Relaxed surfaces of STl2 (P63/mmc)

Miller indices refer to the conventional cell with roughly a = 3.9 Å, c = 12.9 Å. A slab's termination, or an adsorbate's site, needn't be the most stable one. Unless it was free, the lattice is the bulk crystal's, which may come from another functional.

A (0001) slab (2 S and 4 Tl atoms), relaxed in r2SCAN+rVV10:
6
Lattice="3.9422 0 0 -1.9711 3.4141 0 0 0 24.7824" pbc="T T F"
Tl 0 2.276 7.199
S 1.971 1.138 8.998
Tl 0 2.276 10.793
Tl 1.971 1.138 13.99
S 0 2.276 15.784
Tl 1.971 1.138 17.583
